Relaxed structures from a DFT study of Cp adsorbed on N-terminated ε-TaN(10-11)

They can include metastable forms and reference structures, such as a clean host or a free molecule. Learned potentials proposed many of the starting structures, and made any amorphous part.

A slab (C5H5N48Ta48), relaxed in rev-vdW-DF2 with the first 56 atoms held:
106
Lattice="10.7408 0 0 0 10.4199 0 0 0 25" pbc="T T F"
N 3.712 1.023 6
N 9.083 3.628 6
N 3.712 6.233 6
N 9.083 8.838 6
Ta 5.541 0 6.553
Ta 0.17 2.605 6.553
Ta 5.541 5.21 6.553
Ta 0.17 7.815 6.553
Ta 2.224 0 6.961
N 7.594 0.559 6.961
Ta 7.594 2.605 6.961
N 2.224 3.164 6.961
Ta 2.224 5.21 6.961
N 7.594 5.769 6.961
Ta 7.594 7.815 6.961
N 2.224 8.374 6.961
Ta 9.648 0 7.369
Ta 4.277 2.605 7.369
Ta 9.648 5.21 7.369
Ta 4.277 7.815 7.369
N 0.735 1.023 7.922
N 6.106 3.628 7.922
N 0.735 6.233 7.922
N 6.106 8.838 7.922
N 5.292 1.023 8.447
N 10.662 3.628 8.447
N 5.292 6.233 8.447
N 10.662 8.838 8.447
Ta 7.12 0 9
Ta 1.75 2.605 9
Ta 7.12 5.21 9
Ta 1.75 7.815 9
Ta 3.803 0 9.408
N 9.174 0.559 9.408
Ta 9.174 2.605 9.408
N 3.803 3.164 9.408
Ta 3.803 5.21 9.408
N 9.174 5.769 9.408
Ta 9.174 7.815 9.408
N 3.803 8.374 9.408
Ta 0.486 0 9.816
Ta 5.857 2.605 9.816
Ta 0.486 5.21 9.816
Ta 5.857 7.815 9.816
N 2.315 1.023 10.369
N 7.685 3.628 10.369
N 2.315 6.233 10.369
N 7.685 8.838 10.369
N 6.872 1.023 10.894
N 1.501 3.628 10.894
N 6.872 6.233 10.894
N 1.501 8.838 10.894
Ta 8.7 0 11.447
Ta 3.33 2.605 11.447
Ta 8.7 5.21 11.447
Ta 3.33 7.815 11.447
Ta 0.025 2.58 11.838
Ta 5.381 5.204 11.836
Ta 5.392 10.413 11.848
N 0.011 0.54 11.854
N 5.383 3.163 11.854
N 10.735 5.767 11.873
Ta 0.012 7.81 11.857
N 5.393 8.37 11.858
Ta 7.442 2.601 12.269
Ta 2.047 5.213 12.267
Ta 7.445 7.819 12.284
Ta 2.072 10.412 12.252
N 3.904 1.023 12.788
N 9.302 3.624 12.809
N 3.893 6.229 12.784
N 9.26 8.85 12.798
N 3.052 3.614 13.32
N 3.065 8.824 13.31
N 8.431 1.016 13.355
N 8.405 6.196 13.411
Ta 4.964 2.634 13.928
Ta 4.984 7.837 13.935
Ta 10.349 10.408 13.927
Ta 10.333 5.205 13.955
Ta 1.546 2.543 14.22
Ta 1.52 7.833 14.24
Ta 6.854 0.022 14.267
N 1.635 0.53 14.311
N 6.985 3.172 14.314
Ta 6.842 5.179 14.349
N 1.621 5.817 14.314
N 6.993 8.434 14.3
Ta 3.725 0.029 14.589
Ta 9.098 2.648 14.62
Ta 3.703 5.257 14.591
Ta 9.069 7.803 14.675
N 0.125 3.525 15.08
N 0.037 8.773 15.127
N 5.36 0.992 15.162
N 5.271 6.234 15.166
C 8.777 4.797 16.075
C 9.754 5.96 16.179
H 0.035 5.766 16.52
H 9.093 3.832 16.561
C 7.497 5.332 16.56
C 9.009 7.069 16.845
H 6.666 4.699 16.883
C 7.674 6.66 17.004
H 6.877 7.279 17.418
H 9.481 7.879 17.402

A slab (C5H5N48Ta48), relaxed in rev-vdW-DF2 with the first 56 atoms held:
106
Lattice="10.7408 0 0 0 10.4199 0 0 0 25" pbc="T T F"
N 3.712 1.023 6
N 9.083 3.628 6
N 3.712 6.233 6
N 9.083 8.838 6
Ta 5.541 0 6.553
Ta 0.17 2.605 6.553
Ta 5.541 5.21 6.553
Ta 0.17 7.815 6.553
Ta 2.224 0 6.961
N 7.594 0.559 6.961
Ta 7.594 2.605 6.961
N 2.224 3.164 6.961
Ta 2.224 5.21 6.961
N 7.594 5.769 6.961
Ta 7.594 7.815 6.961
N 2.224 8.374 6.961
Ta 9.648 0 7.369
Ta 4.277 2.605 7.369
Ta 9.648 5.21 7.369
Ta 4.277 7.815 7.369
N 0.735 1.023 7.922
N 6.106 3.628 7.922
N 0.735 6.233 7.922
N 6.106 8.838 7.922
N 5.292 1.023 8.447
N 10.662 3.628 8.447
N 5.292 6.233 8.447
N 10.662 8.838 8.447
Ta 7.12 0 9
Ta 1.75 2.605 9
Ta 7.12 5.21 9
Ta 1.75 7.815 9
Ta 3.803 0 9.408
N 9.174 0.559 9.408
Ta 9.174 2.605 9.408
N 3.803 3.164 9.408
Ta 3.803 5.21 9.408
N 9.174 5.769 9.408
Ta 9.174 7.815 9.408
N 3.803 8.374 9.408
Ta 0.486 0 9.816
Ta 5.857 2.605 9.816
Ta 0.486 5.21 9.816
Ta 5.857 7.815 9.816
N 2.315 1.023 10.369
N 7.685 3.628 10.369
N 2.315 6.233 10.369
N 7.685 8.838 10.369
N 6.872 1.023 10.894
N 1.501 3.628 10.894
N 6.872 6.233 10.894
N 1.501 8.838 10.894
Ta 8.7 0 11.447
Ta 3.33 2.605 11.447
Ta 8.7 5.21 11.447
Ta 3.33 7.815 11.447
Ta 0.02 2.589 11.848
N -0.001 5.769 11.846
Ta 5.388 10.408 11.841
N 0.01 0.547 11.851
N 5.378 3.155 11.853
Ta 5.391 5.198 11.851
Ta 0.009 7.811 11.853
N 5.396 8.367 11.862
Ta 2.071 0.005 12.258
Ta 7.432 2.601 12.264
Ta 2.058 5.207 12.269
Ta 7.46 7.812 12.284
N 3.909 1.024 12.788
N 9.275 3.625 12.787
N 3.895 6.23 12.795
N 9.267 8.823 12.846
N 8.415 1.001 13.316
N 3.043 3.604 13.337
N 3.049 8.826 13.308
N 8.438 6.202 13.436
Ta 4.975 2.617 13.933
Ta 10.364 5.188 13.904
Ta 4.968 7.845 13.924
Ta 10.344 10.418 13.922
Ta 1.519 7.811 14.235
Ta 6.871 0.013 14.256
N 1.641 0.59 14.303
Ta 1.503 2.588 14.269
N 7.003 3.177 14.323
Ta 6.838 5.185 14.254
N 1.621 5.792 14.337
N 6.953 8.441 14.254
Ta 3.729 0.027 14.59
Ta 9.108 2.611 14.58
Ta 3.726 5.237 14.594
Ta 9.023 7.837 14.84
N 0.082 8.82 15.084
N 5.371 0.97 15.161
N 10.739 3.572 15.161
N 5.345 6.201 15.151
H 7.556 5.276 16.566
C 8.104 6.221 16.603
H 10.24 5.492 16.725
C 9.54 6.327 16.727
H 6.482 7.716 16.819
C 7.54 7.484 16.881
C 9.813 7.649 17.163
C 8.594 8.383 17.198
H 0.052 8.053 17.386
H 8.483 9.43 17.467

A slab (C5H5N48Ta48), relaxed in rev-vdW-DF2 with the first 56 atoms held:
106
Lattice="10.7408 0 0 0 10.4199 0 0 0 25" pbc="T T F"
N 3.712 1.023 6
N 9.083 3.628 6
N 3.712 6.233 6
N 9.083 8.838 6
Ta 5.541 0 6.553
Ta 0.17 2.605 6.553
Ta 5.541 5.21 6.553
Ta 0.17 7.815 6.553
Ta 2.224 0 6.961
N 7.594 0.559 6.961
Ta 7.594 2.605 6.961
N 2.224 3.164 6.961
Ta 2.224 5.21 6.961
N 7.594 5.769 6.961
Ta 7.594 7.815 6.961
N 2.224 8.374 6.961
Ta 9.648 0 7.369
Ta 4.277 2.605 7.369
Ta 9.648 5.21 7.369
Ta 4.277 7.815 7.369
N 0.735 1.023 7.922
N 6.106 3.628 7.922
N 0.735 6.233 7.922
N 6.106 8.838 7.922
N 5.292 1.023 8.447
N 10.662 3.628 8.447
N 5.292 6.233 8.447
N 10.662 8.838 8.447
Ta 7.12 0 9
Ta 1.75 2.605 9
Ta 7.12 5.21 9
Ta 1.75 7.815 9
Ta 3.803 0 9.408
N 9.174 0.559 9.408
Ta 9.174 2.605 9.408
N 3.803 3.164 9.408
Ta 3.803 5.21 9.408
N 9.174 5.769 9.408
Ta 9.174 7.815 9.408
N 3.803 8.374 9.408
Ta 0.486 0 9.816
Ta 5.857 2.605 9.816
Ta 0.486 5.21 9.816
Ta 5.857 7.815 9.816
N 2.315 1.023 10.369
N 7.685 3.628 10.369
N 2.315 6.233 10.369
N 7.685 8.838 10.369
N 6.872 1.023 10.894
N 1.501 3.628 10.894
N 6.872 6.233 10.894
N 1.501 8.838 10.894
Ta 8.7 0 11.447
Ta 3.33 2.605 11.447
Ta 8.7 5.21 11.447
Ta 3.33 7.815 11.447
Ta 5.381 5.208 11.84
N 0.014 5.773 11.832
Ta 5.39 10.412 11.846
N 0.008 0.547 11.863
Ta 0.021 2.589 11.86
N 5.384 3.169 11.857
Ta 0.007 7.812 11.859
N 5.388 8.372 11.854
Ta 2.063 -0.001 12.26
Ta 7.446 2.605 12.265
Ta 2.07 5.205 12.265
Ta 7.444 7.826 12.279
N 3.902 1.025 12.787
N 9.278 3.626 12.791
N 3.908 6.235 12.794
N 9.252 8.839 12.817
N 3.044 3.59 13.348
N 8.403 6.167 13.344
N 3.042 8.825 13.331
N 8.421 0.995 13.369
Ta 4.981 2.638 13.931
Ta 10.369 5.213 13.856
Ta 4.987 7.835 13.941
Ta 10.34 10.386 13.94
Ta 6.841 0.006 14.254
N 1.623 0.583 14.316
Ta 1.5 2.593 14.273
N 6.999 3.172 14.289
N 1.641 5.803 14.323
Ta 1.5 7.821 14.251
N 6.977 8.427 14.303
Ta 6.912 5.23 14.479
Ta 3.712 0.053 14.588
Ta 3.735 5.263 14.602
Ta 9.016 2.657 14.653
Ta 9.036 7.7 14.652
N 0 8.749 15.146
N 5.357 0.979 15.161
N 0.031 3.648 15.24
N 5.313 6.248 15.216
C 9.819 5.939 16.028
C 8.342 6.193 16.291
C 10.102 4.411 16.37
C 7.7 4.855 16.541
C 8.725 3.764 16.598
H 10.516 6.566 16.601
H 8.059 6.977 17.02
H 0.04 4.369 17.241
H 6.874 4.839 17.26
H 8.688 3.123 17.494

A slab (C5H5N48Ta48), relaxed in rev-vdW-DF2 with the first 56 atoms held:
106
Lattice="10.7408 0 0 0 10.4199 0 0 0 25" pbc="T T F"
N 3.712 1.023 6
N 9.083 3.628 6
N 3.712 6.233 6
N 9.083 8.838 6
Ta 5.541 0 6.553
Ta 0.17 2.605 6.553
Ta 5.541 5.21 6.553
Ta 0.17 7.815 6.553
Ta 2.224 0 6.961
N 7.594 0.559 6.961
Ta 7.594 2.605 6.961
N 2.224 3.164 6.961
Ta 2.224 5.21 6.961
N 7.594 5.769 6.961
Ta 7.594 7.815 6.961
N 2.224 8.374 6.961
Ta 9.648 0 7.369
Ta 4.277 2.605 7.369
Ta 9.648 5.21 7.369
Ta 4.277 7.815 7.369
N 0.735 1.023 7.922
N 6.106 3.628 7.922
N 0.735 6.233 7.922
N 6.106 8.838 7.922
N 5.292 1.023 8.447
N 10.662 3.628 8.447
N 5.292 6.233 8.447
N 10.662 8.838 8.447
Ta 7.12 0 9
Ta 1.75 2.605 9
Ta 7.12 5.21 9
Ta 1.75 7.815 9
Ta 3.803 0 9.408
N 9.174 0.559 9.408
Ta 9.174 2.605 9.408
N 3.803 3.164 9.408
Ta 3.803 5.21 9.408
N 9.174 5.769 9.408
Ta 9.174 7.815 9.408
N 3.803 8.374 9.408
Ta 0.486 0 9.816
Ta 5.857 2.605 9.816
Ta 0.486 5.21 9.816
Ta 5.857 7.815 9.816
N 2.315 1.023 10.369
N 7.685 3.628 10.369
N 2.315 6.233 10.369
N 7.685 8.838 10.369
N 6.872 1.023 10.894
N 1.501 3.628 10.894
N 6.872 6.233 10.894
N 1.501 8.838 10.894
Ta 8.7 0 11.447
Ta 3.33 2.605 11.447
Ta 8.7 5.21 11.447
Ta 3.33 7.815 11.447
Ta 0.02 2.589 11.849
N -0.001 5.769 11.846
Ta 5.388 10.408 11.841
N 0.01 0.547 11.851
N 5.378 3.155 11.853
Ta 5.391 5.198 11.851
Ta 0.009 7.812 11.853
N 5.396 8.367 11.862
Ta 2.071 0.005 12.258
Ta 7.432 2.601 12.264
Ta 2.058 5.207 12.269
Ta 7.46 7.812 12.284
N 3.909 1.024 12.789
N 9.275 3.625 12.787
N 3.895 6.23 12.795
N 9.267 8.823 12.846
N 8.415 1.001 13.316
N 3.043 3.604 13.336
N 3.048 8.826 13.308
N 8.438 6.202 13.437
Ta 10.344 -0.001 13.922
Ta 4.975 2.617 13.933
Ta 10.364 5.189 13.903
Ta 4.968 7.845 13.924
Ta 1.518 7.812 14.235
Ta 6.871 0.013 14.256
N 1.641 0.591 14.303
Ta 1.502 2.589 14.27
N 7.004 3.177 14.323
Ta 6.838 5.184 14.254
N 1.622 5.793 14.336
N 6.953 8.44 14.254
Ta 3.729 0.027 14.59
Ta 9.108 2.612 14.58
Ta 3.726 5.236 14.594
Ta 9.022 7.839 14.841
N 5.345 6.199 15.15
N 0.082 8.821 15.084
N 5.372 0.971 15.161
N 10.738 3.574 15.162
H 7.597 5.258 16.565
C 8.123 6.215 16.61
H 10.272 5.53 16.743
C 9.555 6.35 16.739
H 6.47 7.678 16.808
C 7.533 7.468 16.877
C 9.801 7.681 17.169
C 8.567 8.391 17.192
H 0.03 8.105 17.395
H 8.432 9.435 17.457
